Relaxed structures from a DFT study of the Σ51 (551)[1-10] symmetric tilt grain boundary in fcc Cu

They can include metastable forms and reference structures, such as a clean host or a free molecule. Learned potentials proposed many of the starting structures, and made any amorphous part.

One form of the boundary (Cu48), relaxed in r2SCAN:
{"group": "Cmcm", "cell": {"a": 2.528, "b": 18.056, "c": 24.561}, "sites": [["Cu", "4c", 0, 0.2533, 0.25], ["Cu", "4c", 0, 0.456, 0.25], ["Cu", "8f", 0, 0.0599, 0.2035], ["Cu", "8f", 0, 0.0808, 0.1093], ["Cu", "8f", 0, 0.0995, 0.0099], ["Cu", "8f", 0, 0.121, 0.5919], ["Cu", "8f", 0, 0.1423, 0.6981], ["Cu", "8f", 0, 0.2743, 0.1359], ["Cu", "8f", 0, 0.2933, 0.0307], ["Cu", "8f", 0, 0.3116, 0.5728], ["Cu", "8f", 0, 0.3276, 0.6794], ["Cu", "8f", 0, 0.4661, 0.1499], ["Cu", "8f", 0, 0.4893, 0.0503]]}

One form of the boundary (Cu46), relaxed in r2SCAN:
{"group": "Cmcm", "cell": {"a": 2.528, "b": 18.056, "c": 23.578}, "sites": [["Cu", "4a", 0, 0, 0], ["Cu", "4c", 0, 0.1557, 0.25], ["Cu", "4c", 0, 0.3583, 0.25], ["Cu", "8f", 0, 0.0173, 0.6035], ["Cu", "8f", 0, 0.0377, 0.7016], ["Cu", "8f", 0, 0.1767, 0.1308], ["Cu", "8f", 0, 0.1962, 0.0216], ["Cu", "8f", 0, 0.2183, 0.5851], ["Cu", "8f", 0, 0.24, 0.6958], ["Cu", "8f", 0, 0.3685, 0.1457], ["Cu", "8f", 0, 0.3912, 0.0416], ["Cu", "8f", 0, 0.4097, 0.5653], ["Cu", "8f", 0, 0.4252, 0.6765]]}

One form of the boundary (Cu48), relaxed in r2SCAN:
{"group": "Cmcm", "cell": {"a": 2.528, "b": 18.056, "c": 24.561}, "sites": [["Cu", "4c", 0, 0.044, 0.75], ["Cu", "4c", 0, 0.2467, 0.75], ["Cu", "8f", 0, 0.0107, 0.5503], ["Cu", "8f", 0, 0.0339, 0.6499], ["Cu", "8f", 0, 0.1724, 0.1794], ["Cu", "8f", 0, 0.1884, 0.0728], ["Cu", "8f", 0, 0.2067, 0.5307], ["Cu", "8f", 0, 0.2257, 0.6359], ["Cu", "8f", 0, 0.3577, 0.1981], ["Cu", "8f", 0, 0.379, 0.0919], ["Cu", "8f", 0, 0.4005, 0.5099], ["Cu", "8f", 0, 0.4192, 0.6093], ["Cu", "8f", 0, 0.4401, 0.7035]]}

One form of the boundary (Cu98), relaxed in r2SCAN:
98
Lattice="5.0567 0 0 1.2642 9.0281 0 0 0 25.0271" pbc="T T T"
Cu 3.79 3.56 0.267
Cu 1.268 3.564 0.358
Cu 1.263 0.005 0.806
Cu 5.058 9.023 0.816
Cu 5.053 5.464 1.264
Cu 2.531 5.469 1.355
Cu 2.535 1.972 1.818
Cu 5.054 1.976 1.817
Cu 1.277 7.422 2.283
Cu 3.782 7.423 2.281
Cu 3.788 3.875 2.85
Cu 1.275 3.876 2.877
Cu 1.266 0.407 3.284
Cu 3.796 0.401 3.289
Cu 5.057 5.789 3.678
Cu 2.531 5.775 3.974
Cu 2.535 2.319 4.382
Cu 5.06 2.324 4.382
Cu 1.284 7.815 4.685
Cu 3.781 7.815 4.683
Cu 1.278 4.159 5.516
Cu 3.79 4.161 5.506
Cu 1.271 0.729 5.814
Cu 3.798 0.724 5.815
Cu 5.063 6.165 5.948
Cu 2.537 2.596 7.068
Cu 5.061 2.577 7.068
Cu 2.54 5.764 7.068
Cu 1.293 7.976 7.068
Cu 3.78 7.979 7.068
Cu 5.063 6.165 8.187
Cu 1.271 0.729 8.321
Cu 3.798 0.724 8.321
Cu 1.278 4.159 8.619
Cu 3.79 4.161 8.629
Cu 1.284 7.815 9.451
Cu 3.781 7.815 9.453
Cu 2.535 2.319 9.754
Cu 5.06 2.324 9.754
Cu 2.531 5.775 10.162
Cu 5.057 5.789 10.457
Cu 3.796 0.401 10.846
Cu 1.266 0.407 10.851
Cu 1.275 3.876 11.259
Cu 3.788 3.875 11.286
Cu 1.277 7.422 11.852
Cu 3.782 7.423 11.854
Cu 2.535 1.972 12.317
Cu 5.054 1.976 12.318
Cu 2.531 5.469 12.78
Cu 5.053 5.464 12.871
Cu 1.263 0.005 13.329
Cu 5.058 9.023 13.32
Cu 1.268 3.564 13.777
Cu 3.79 3.56 13.869
Cu 1.267 7.052 14.331
Cu 3.786 7.056 14.332
Cu 2.539 1.605 14.794
Cu 5.044 1.606 14.797
Cu 2.533 5.153 15.363
Cu 5.046 5.152 15.39
Cu 2.525 8.627 15.803
Cu 5.055 8.621 15.798
Cu 1.264 3.239 16.192
Cu 3.79 3.253 16.487
Cu 1.261 6.704 16.895
Cu 3.786 6.709 16.895
Cu 2.54 1.213 17.196
Cu 5.037 1.213 17.198
Cu 2.531 4.868 18.02
Cu 5.043 4.869 18.03
Cu 2.522 8.304 18.328
Cu 5.05 8.3 18.328
Cu 1.258 2.863 18.462
Cu 2.541 1.049 19.581
Cu 5.028 1.052 19.581
Cu 3.781 3.264 19.581
Cu 3.784 6.432 19.581
Cu 1.26 6.452 19.581
Cu 1.258 2.863 20.701
Cu 2.522 8.304 20.834
Cu 5.05 8.3 20.835
Cu 2.531 4.868 21.143
Cu 5.043 4.869 21.132
Cu 2.54 1.213 21.966
Cu 5.037 1.213 21.964
Cu 1.261 6.704 22.267
Cu 3.786 6.709 22.267
Cu 3.79 3.253 22.675
Cu 1.264 3.239 22.971
Cu 2.525 8.627 23.36
Cu 5.055 8.621 23.365
Cu 2.533 5.153 23.799
Cu 5.046 5.152 23.772
Cu 2.539 1.605 24.368
Cu 5.044 1.606 24.365
Cu 1.267 7.052 24.832
Cu 3.786 7.056 24.83

One form of the boundary (Cu48), relaxed in r2SCAN:
{"group": "Cmcm", "cell": {"a": 2.528, "b": 18.056, "c": 24.561}, "sites": [["Cu", "4c", 0, 0.2533, 0.75], ["Cu", "4c", 0, 0.456, 0.75], ["Cu", "8f", 0, 0.0599, 0.7035], ["Cu", "8f", 0, 0.0808, 0.6093], ["Cu", "8f", 0, 0.0995, 0.5099], ["Cu", "8f", 0, 0.121, 0.0919], ["Cu", "8f", 0, 0.1423, 0.1981], ["Cu", "8f", 0, 0.2743, 0.6359], ["Cu", "8f", 0, 0.2933, 0.5307], ["Cu", "8f", 0, 0.3116, 0.0728], ["Cu", "8f", 0, 0.3276, 0.1794], ["Cu", "8f", 0, 0.4661, 0.6499], ["Cu", "8f", 0, 0.4893, 0.5503]]}

One form of the boundary (Cu48), relaxed in r2SCAN:
{"group": "Cmc2_1", "cell": {"a": 2.528, "b": 18.056, "c": 24.501}, "sites": [["Cu", "4a", 0, 0.0491, 0.8354], ["Cu", "4a", 0, 0.0707, 0.9318], ["Cu", "4a", 0, 0.0877, 0.0319], ["Cu", "4a", 0, 0.0891, 0.6633], ["Cu", "4a", 0, 0.1081, 0.5545], ["Cu", "4a", 0, 0.1083, 0.1308], ["Cu", "4a", 0, 0.1291, 0.451], ["Cu", "4a", 0, 0.148, 0.3471], ["Cu", "4a", 0, 0.1499, 0.242], ["Cu", "4a", 0, 0.2488, 0.7991], ["Cu", "4a", 0, 0.2645, 0.9068], ["Cu", "4a", 0, 0.2854, 0.0111], ["Cu", "4a", 0, 0.2882, 0.6694], ["Cu", "4a", 0, 0.3023, 0.5701], ["Cu", "4a", 0, 0.3041, 0.219], ["Cu", "4a", 0, 0.306, 0.1147], ["Cu", "4a", 0, 0.3218, 0.469], ["Cu", "4a", 0, 0.3393, 0.3629], ["Cu", "4a", 0, 0.4242, 0.2538], ["Cu", "4a", 0, 0.4466, 0.7927], ["Cu", "4a", 0, 0.4589, 0.8932], ["Cu", "4a", 0, 0.4678, 0.6954], ["Cu", "4a", 0, 0.4793, 0.9932], ["Cu", "4a", 0, 0.4973, 0.0961]]}

The cleaved cell (Cu48), relaxed in r2SCAN:
48
Lattice="2.5284 0 0 1.2642 9.0281 0 0 0 37.5611" pbc="T T F"
Cu 1.264 7.948 7.019
Cu 2.528 2.477 7.485
Cu 2.528 6.01 7.898
Cu 1.264 0.55 8.364
Cu 1.264 4.094 8.848
Cu 1.264 7.611 9.42
Cu 2.528 2.135 9.906
Cu 2.528 5.648 10.394
Cu 1.264 0.183 10.889
Cu 1.264 3.723 11.397
Cu 1.264 7.242 11.893
Cu 2.528 1.787 12.387
Cu 2.528 5.298 12.903
Cu 2.528 8.837 13.37
Cu 1.264 3.399 13.93
Cu 1.264 6.851 14.397
Cu 2.528 1.456 14.826
Cu 2.528 4.961 15.474
Cu 2.528 8.424 15.814
Cu 1.264 3.115 16.536
Cu 1.264 6.469 17.002
Cu 2.528 1.084 17.137
Cu 2.528 4.579 18.274
Cu 2.528 8.241 18.28
Cu 2.528 1.092 19.419
Cu 1.264 6.464 19.547
Cu 1.264 3.123 20.009
Cu 2.528 8.426 20.734
Cu 2.528 4.965 21.087
Cu 2.528 1.466 21.736
Cu 1.264 6.858 22.162
Cu 1.264 3.405 22.628
Cu 2.528 8.844 23.177
Cu 2.528 5.306 23.657
Cu 2.528 1.793 24.177
Cu 1.264 7.253 24.662
Cu 1.264 3.728 25.161
Cu 1.264 0.182 25.664
Cu 2.528 5.67 26.164
Cu 2.528 2.138 26.671
Cu 1.264 7.607 27.161
Cu 1.264 4.085 27.652
Cu 1.264 0.539 28.143
Cu 2.528 6.05 28.703
Cu 2.528 2.508 29.201
Cu 1.264 7.96 29.664
Cu 1.264 4.44 30.075
Cu 1.264 0.872 30.542

The cleaved cell (Cu48), relaxed in r2SCAN:
48
Lattice="2.5284 0 0 1.2642 9.0281 0 0 0 37.5611" pbc="T T F"
Cu 1.264 4.411 6.782
Cu 1.264 7.975 7.256
Cu 2.528 2.472 7.659
Cu 2.528 6.044 8.131
Cu 1.264 0.56 8.617
Cu 1.264 4.077 9.183
Cu 1.264 7.624 9.68
Cu 2.528 2.117 10.158
Cu 2.528 5.669 10.663
Cu 1.264 0.185 11.161
Cu 1.264 3.721 11.665
Cu 1.264 7.252 12.167
Cu 2.528 1.788 12.656
Cu 2.528 5.303 13.17
Cu 2.528 8.841 13.648
Cu 1.264 3.4 14.2
Cu 1.264 6.853 14.67
Cu 2.528 1.46 15.098
Cu 2.528 4.961 15.736
Cu 2.528 8.425 16.09
Cu 1.264 3.12 16.816
Cu 1.264 6.459 17.283
Cu 2.528 1.087 17.412
Cu 2.528 4.574 18.563
Cu 2.528 8.239 18.551
Cu 2.528 1.088 19.695
Cu 1.264 6.466 19.829
Cu 1.264 3.117 20.305
Cu 2.528 8.424 21.014
Cu 2.528 4.964 21.366
Cu 2.528 1.462 22.009
Cu 1.264 6.857 22.444
Cu 1.264 3.404 22.911
Cu 2.528 8.843 23.462
Cu 2.528 5.305 23.938
Cu 2.528 1.791 24.451
Cu 1.264 7.248 24.949
Cu 1.264 3.73 25.44
Cu 1.264 0.188 25.947
Cu 2.528 5.648 26.45
Cu 2.528 2.165 26.939
Cu 1.264 7.597 27.434
Cu 1.264 4.097 28.003
Cu 1.264 0.548 28.4
Cu 2.528 6.017 28.955
Cu 2.528 2.512 29.434
Cu 1.264 7.95 29.895
Cu 1.264 0.862 30.779
